Relaxed structures from a DFT study of the reaction OH* + EtSH → SEt* + H2O (surface group's replacement) on hydroxylated α-Al2O3(0001), with 15.3 bridging OH per nm²

They can include metastable forms and reference structures, such as a clean host or a free molecule. Learned potentials proposed many of the starting structures, and made any amorphous part.

A slab (Al49C2H27O84S), relaxed in r2SCAN+rVV10 with the first 35 atoms held:
163
Lattice="12.5758 0 0 -6.2879 10.891 0 0 0 25" pbc="T T F"
Al 0.001 0 6
Al 8.085 1.556 6
Al 3.594 3.112 6
Al -0.897 4.668 6
Al 7.187 6.224 6
Al 2.696 7.78 6
Al -1.796 9.335 6
O 11.002 0.59 6.137
O 1.299 1.069 6.137
O 3.871 1.453 6.137
O 6.511 2.146 6.137
O 9.383 2.625 6.137
O -0.621 3.009 6.137
O 2.019 3.702 6.137
O 4.892 4.181 6.137
O 7.464 4.565 6.137
O -2.472 5.258 6.137
O 0.401 5.737 6.137
O 2.972 6.121 6.137
O 5.612 6.814 6.137
O -4.091 7.293 6.137
O -1.519 7.677 6.137
O 1.121 8.369 6.137
O 3.994 8.848 6.137
O 6.565 9.233 6.137
O -3.37 9.925 6.137
O -0.498 10.404 6.137
O 2.074 10.788 6.137
Al 5.39 1.038 7.002
Al 0.899 2.594 7.002
Al 8.984 4.149 7.002
Al 4.492 5.705 7.002
Al 0.001 7.261 7.002
Al -4.49 8.817 7.002
Al 3.594 10.373 7.002
Al 2.695 0.519 7.281
Al 10.78 2.075 7.281
Al 6.289 3.631 7.28
Al 1.797 5.187 7.281
Al -2.694 6.742 7.281
Al 5.39 8.299 7.281
Al 0.899 9.854 7.281
O 4.276 0.065 8.28
O 6.789 0.559 8.278
O 9.598 0.933 8.279
O -0.216 1.621 8.281
O 2.298 2.116 8.278
O 5.107 2.489 8.277
O 7.869 3.177 8.28
O 10.382 3.671 8.278
O 0.615 4.044 8.279
O 3.376 4.733 8.281
O 5.89 5.227 8.278
O 8.699 5.601 8.278
O -1.115 6.289 8.279
O 1.399 6.782 8.278
O 4.207 7.156 8.281
O 6.97 7.845 8.281
O -3.093 8.339 8.278
O -0.283 8.712 8.278
O 2.479 9.401 8.281
O 4.992 9.894 8.279
O -4.775 10.268 8.279
Al 3.596 3.111 9.147
Al 8.087 1.554 9.151
Al -0.897 4.667 9.151
Al 7.187 6.222 9.151
Al 2.695 7.778 9.153
Al -1.794 9.333 9.151
Al -6.287 10.89 9.151
Al 5.39 1.037 9.61
Al 0.895 2.596 9.611
Al 8.981 4.15 9.611
Al 4.488 5.707 9.612
Al -0.002 7.261 9.612
Al -4.494 8.817 9.611
Al 3.591 10.372 9.613
O 8.361 0.12 10.464
O 11.186 0.478 10.469
O 1.112 0.966 10.465
O 3.871 1.676 10.459
O 6.695 2.033 10.467
O 9.196 2.52 10.466
O -0.623 3.231 10.464
O 2.202 3.589 10.473
O 4.707 4.075 10.463
O 7.462 4.789 10.462
O -2.289 5.145 10.465
O 0.212 5.63 10.462
O 2.968 6.342 10.468
O 5.795 6.702 10.469
O 8.298 7.188 10.466
O -1.522 7.901 10.462
O 1.306 8.259 10.465
O 3.807 8.743 10.468
O 6.564 9.457 10.465
O -3.187 9.813 10.467
O -0.684 10.299 10.466
Al 2.696 0.518 11.379
Al 10.778 2.074 11.387
Al 6.293 3.63 11.385
Al 1.79 5.185 11.395
Al -2.694 6.741 11.386
Al 5.391 8.298 11.389
Al 0.9 9.851 11.388
Al 12.555 0.021 11.723
Al 8.063 1.575 11.722
Al 3.58 3.127 11.711
Al -0.921 4.688 11.722
Al 7.164 6.245 11.723
Al 2.674 7.797 11.726
Al -1.82 9.355 11.723
O 6.937 0.443 12.609
H 4.829 0.596 12.644
O 9.605 1.099 12.569
O -0.419 1.547 12.626
O 2.459 2.002 12.613
H 0.325 2.173 12.622
O 5.116 2.654 12.567
O 7.663 3.097 12.627
O -2.047 3.556 12.608
H 8.416 3.711 12.649
O 0.617 4.221 12.58
O 3.19 4.655 12.619
O 6.039 5.11 12.608
H 3.937 5.28 12.634
O 8.705 5.766 12.566
O -1.325 6.211 12.622
O 1.534 6.671 12.592
H -0.57 6.824 12.643
O 4.215 7.321 12.569
O 6.764 7.766 12.628
O -2.945 8.224 12.609
O -0.279 8.881 12.568
O 2.271 9.318 12.63
O 5.144 9.78 12.612
O -4.766 10.441 12.569
O -2.219 10.88 12.627
H 7.52 8.377 12.651
H 3.023 9.934 12.655
H 7.327 0.16 13.44
H 2.888 1.675 13.407
H -1.656 3.284 13.441
H 6.43 4.83 13.439
H -2.551 7.937 13.436
H 5.538 9.491 13.438
H 9.767 1.365 13.474
H 5.291 2.912 13.471
H 0.74 4.504 13.493
H 8.879 6.015 13.473
H 1.801 6.429 13.482
H 4.379 7.568 13.479
H -0.112 9.131 13.476
H -4.596 10.702 13.474
H 2.681 4.364 14.499
H 1.001 2.438 14.735
H 3.397 1.806 15.37
C 1.439 2.69 15.701
S 1.967 4.437 15.657
H 2.202 0.699 16.062
C 2.56 1.733 16.069
H 0.643 2.655 16.446
H 2.953 1.951 17.063

A slab (Al49H21O84), relaxed in r2SCAN+rVV10 with the first 35 atoms held:
154
Lattice="12.5758 0 0 -6.2879 10.891 0 0 0 25" pbc="T T F"
Al 0.001 0 6
Al 8.085 1.556 6
Al 3.594 3.112 6
Al -0.897 4.668 6
Al 7.187 6.224 6
Al 2.696 7.78 6
Al -1.796 9.335 6
O 11.002 0.59 6.137
O 1.299 1.069 6.137
O 3.871 1.453 6.137
O 6.511 2.146 6.137
O 9.383 2.625 6.137
O -0.621 3.009 6.137
O 2.019 3.702 6.137
O 4.892 4.181 6.137
O 7.464 4.565 6.137
O -2.472 5.258 6.137
O 0.401 5.737 6.137
O 2.972 6.121 6.137
O 5.612 6.814 6.137
O -4.091 7.293 6.137
O -1.519 7.677 6.137
O 1.121 8.369 6.137
O 3.994 8.848 6.137
O 6.565 9.233 6.137
O -3.37 9.925 6.137
O -0.498 10.404 6.137
O 2.074 10.788 6.137
Al 5.39 1.038 7.002
Al 0.899 2.594 7.002
Al 8.984 4.149 7.002
Al 4.492 5.705 7.002
Al 0.001 7.261 7.002
Al -4.49 8.817 7.002
Al 3.594 10.373 7.002
Al 2.695 0.518 7.28
Al 10.78 2.076 7.281
Al 6.29 3.631 7.281
Al 1.796 5.188 7.281
Al -2.693 6.742 7.281
Al 5.39 8.298 7.281
Al 0.899 9.854 7.281
O 4.273 0.068 8.283
O 6.787 0.56 8.278
O 9.598 0.932 8.279
O -0.216 1.62 8.28
O 2.296 2.115 8.28
O 5.104 2.488 8.28
O 7.869 3.176 8.281
O 10.384 3.669 8.279
O 0.614 4.044 8.28
O 3.376 4.734 8.279
O 5.892 5.226 8.276
O 8.702 5.599 8.278
O -1.115 6.29 8.28
O 1.398 6.784 8.277
O 4.209 7.157 8.278
O 6.972 7.843 8.281
O -3.092 8.34 8.278
O -0.284 8.715 8.278
O 2.48 9.401 8.281
O 4.992 9.893 8.276
O -4.776 10.268 8.28
Al 3.592 3.115 9.146
Al 7.191 6.218 9.149
Al 6.287 10.889 9.146
Al 8.086 1.553 9.151
Al -0.897 4.67 9.159
Al 2.695 7.778 9.155
Al -1.794 9.334 9.152
Al 5.385 1.041 9.612
Al 0.895 2.598 9.609
Al 8.988 4.147 9.613
Al 4.49 5.709 9.609
Al -0.002 7.265 9.614
Al -4.492 8.812 9.609
Al 3.587 10.37 9.611
O 8.358 0.122 10.463
O 11.183 0.47 10.467
O 1.104 0.964 10.471
O 3.86 1.683 10.472
O 6.693 2.035 10.468
O 9.2 2.518 10.469
O -0.617 3.218 10.472
O 2.2 3.597 10.472
O 4.712 4.075 10.456
O 7.467 4.784 10.461
O -2.28 5.135 10.469
O 0.212 5.632 10.462
O 2.973 6.352 10.457
O 5.802 6.694 10.465
O 8.305 7.184 10.466
O -1.521 7.907 10.462
O 1.305 8.265 10.465
O 3.81 8.743 10.468
O 6.561 9.447 10.461
O -3.191 9.815 10.467
O -0.691 10.306 10.469
Al 2.685 0.521 11.373
Al 10.784 2.067 11.39
Al 6.295 3.628 11.385
Al 1.798 5.218 11.395
Al -2.679 6.734 11.384
Al 5.391 8.278 11.386
Al 0.896 9.855 11.389
Al 8.065 1.575 11.722
Al 3.583 3.155 11.706
Al -0.891 4.671 11.74
Al 7.177 6.236 11.72
Al 2.678 7.81 11.733
Al -1.827 9.366 11.727
Al 6.249 10.871 11.713
O 4.043 0.013 12.623
O 6.935 0.451 12.608
H 4.799 0.624 12.648
O 9.606 1.096 12.57
O -0.437 1.485 12.648
O 2.392 2.061 12.618
O 5.102 2.655 12.57
O 7.664 3.095 12.628
O -2.016 3.539 12.619
H 8.412 3.716 12.649
O 0.65 4.337 12.634
O 3.188 4.67 12.606
O 6.048 5.106 12.607
H 3.93 5.296 12.64
O 8.717 5.759 12.565
O -1.317 6.208 12.612
O 1.532 6.701 12.579
H -0.549 6.803 12.648
O 4.219 7.309 12.561
O 6.772 7.755 12.626
O -2.942 8.223 12.615
H 7.531 8.361 12.642
O -0.287 8.899 12.57
O 2.272 9.333 12.629
O 5.135 9.749 12.608
O -4.768 10.445 12.555
H 0.397 1.969 12.657
H 3.019 9.954 12.651
H 1.08 3.517 12.891
H 7.321 0.166 13.439
H 2.778 1.767 13.449
H 6.443 4.822 13.435
H 1.769 6.337 13.435
H -2.528 7.926 13.429
H 5.521 9.47 13.441
H 9.767 1.367 13.473
H 5.261 2.937 13.471
H -1.624 3.286 13.458
H 8.89 6.012 13.471
H 4.386 7.537 13.475
H -0.108 9.133 13.48
H -4.576 10.619 13.475

A slab (Al49C2H25O83S), relaxed in r2SCAN+rVV10 with the first 35 atoms held:
160
Lattice="12.5758 0 0 -6.2879 10.891 0 0 0 25" pbc="T T F"
Al 0.001 0 6
Al 8.085 1.556 6
Al 3.594 3.112 6
Al -0.897 4.668 6
Al 7.187 6.224 6
Al 2.696 7.78 6
Al -1.796 9.335 6
O 11.002 0.59 6.137
O 1.299 1.069 6.137
O 3.871 1.453 6.137
O 6.511 2.146 6.137
O 9.383 2.625 6.137
O -0.621 3.009 6.137
O 2.019 3.702 6.137
O 4.892 4.181 6.137
O 7.464 4.565 6.137
O -2.472 5.258 6.137
O 0.401 5.737 6.137
O 2.972 6.121 6.137
O 5.612 6.814 6.137
O -4.091 7.293 6.137
O -1.519 7.677 6.137
O 1.121 8.369 6.137
O 3.994 8.848 6.137
O 6.565 9.233 6.137
O -3.37 9.925 6.137
O -0.498 10.404 6.137
O 2.074 10.788 6.137
Al 5.39 1.038 7.002
Al 0.899 2.594 7.002
Al 8.984 4.149 7.002
Al 4.492 5.705 7.002
Al 0.001 7.261 7.002
Al -4.49 8.817 7.002
Al 3.594 10.373 7.002
Al 2.697 0.517 7.275
Al 10.778 2.076 7.277
Al 6.287 3.628 7.272
Al 1.799 5.207 7.287
Al -2.69 6.745 7.275
Al 5.372 8.294 7.288
Al 0.911 9.842 7.295
O 3.384 4.694 8.248
O 4.271 0.069 8.287
O 6.79 0.559 8.288
O 9.604 0.948 8.29
O -0.222 1.628 8.293
O 2.29 2.098 8.277
O 5.111 2.478 8.278
O 7.874 3.178 8.286
O 10.387 3.673 8.289
O 0.613 4.042 8.286
O 5.899 5.21 8.269
O 8.701 5.598 8.281
O -1.13 6.293 8.275
O 1.391 6.791 8.283
O 4.216 7.15 8.291
O 6.967 7.848 8.291
O -3.101 8.342 8.28
O -0.31 8.724 8.254
O 2.487 9.415 8.302
O 5.013 9.92 8.259
O -4.775 10.268 8.287
Al 0 0.002 9.138
Al 8.087 1.553 9.145
Al 3.597 3.086 9.129
Al 7.186 6.212 9.127
Al -1.796 9.337 9.148
Al -0.895 4.687 9.15
Al 2.692 7.79 9.378
Al 5.393 1.023 9.616
Al 0.882 2.586 9.595
Al 8.992 4.153 9.61
Al 4.468 5.688 9.564
Al 0.011 7.3 9.59
Al -4.488 8.822 9.6
Al 3.586 10.374 9.604
O 2.199 3.555 10.44
O 0.214 5.664 10.447
O 2.99 6.266 10.389
O 5.802 6.652 10.446
O 1.244 8.269 10.445
O 3.875 8.816 10.437
O 8.368 0.135 10.497
O 11.172 0.494 10.513
O 1.1 0.961 10.472
O 3.869 1.672 10.477
O 6.689 2.05 10.461
O 9.202 2.538 10.493
O -0.596 3.254 10.497
O 4.707 4.063 10.451
O 7.466 4.785 10.472
O -2.282 5.151 10.477
O 8.294 7.187 10.455
O -1.535 7.913 10.458
O 6.55 9.46 10.483
O -3.198 9.821 10.471
O -0.683 10.294 10.479
Al 1.857 5.194 11.191
Al 5.344 8.223 11.206
Al 2.69 0.515 11.38
Al 10.794 2.116 11.396
Al 6.271 3.639 11.367
Al -2.698 6.762 11.367
Al 0.962 9.756 11.376
Al 12.531 0.019 11.707
Al 8.028 1.594 11.704
Al 3.565 3.15 11.702
Al -0.884 4.756 11.738
Al 7.19 6.24 11.695
Al -1.795 9.366 11.715
O 3.129 4.711 12.548
H 3.858 5.338 12.541
H 7.555 8.363 12.544
O 6.891 0.455 12.568
H 4.814 0.61 12.631
O 9.575 1.155 12.631
O -0.419 1.531 12.649
O 2.408 2.045 12.617
O 5.088 2.704 12.585
O 7.636 3.12 12.63
O -1.959 3.585 12.65
H 8.38 3.747 12.638
O 0.711 4.659 12.576
O 6.027 5.17 12.636
O 8.703 5.772 12.567
O -1.368 6.268 12.616
O 6.765 7.791 12.559
O -2.969 8.259 12.587
O -0.245 8.846 12.606
O -4.802 10.454 12.582
O -2.23 10.888 12.631
H 0.402 2.048 12.657
H -0.675 6.944 12.675
O 4.278 7.324 12.665
H 2.75 10.501 12.711
O 2.371 9.583 12.778
O 5.178 9.748 12.823
H 4.912 6.751 13.121
H 1.137 4.229 13.314
H 5.902 9.315 13.315
H 2.813 1.753 13.438
H 6.456 4.846 13.434
H -2.637 7.984 13.444
H 7.121 0.277 13.481
H 9.659 1.545 13.504
H 5.237 2.992 13.485
H -1.558 3.306 13.477
H 8.897 6.019 13.47
Al 3.737 8.776 13.466
H -0.128 9.168 13.501
H -4.64 10.72 13.487
H 11.131 0.557 14.924
H 2.447 10.687 15.308
S 3.778 8.691 15.667
C 10.678 0.539 15.918
C 3.253 10.425 16
H 10.314 1.546 16.154
H 11.462 0.29 16.634
H 2.819 10.414 17
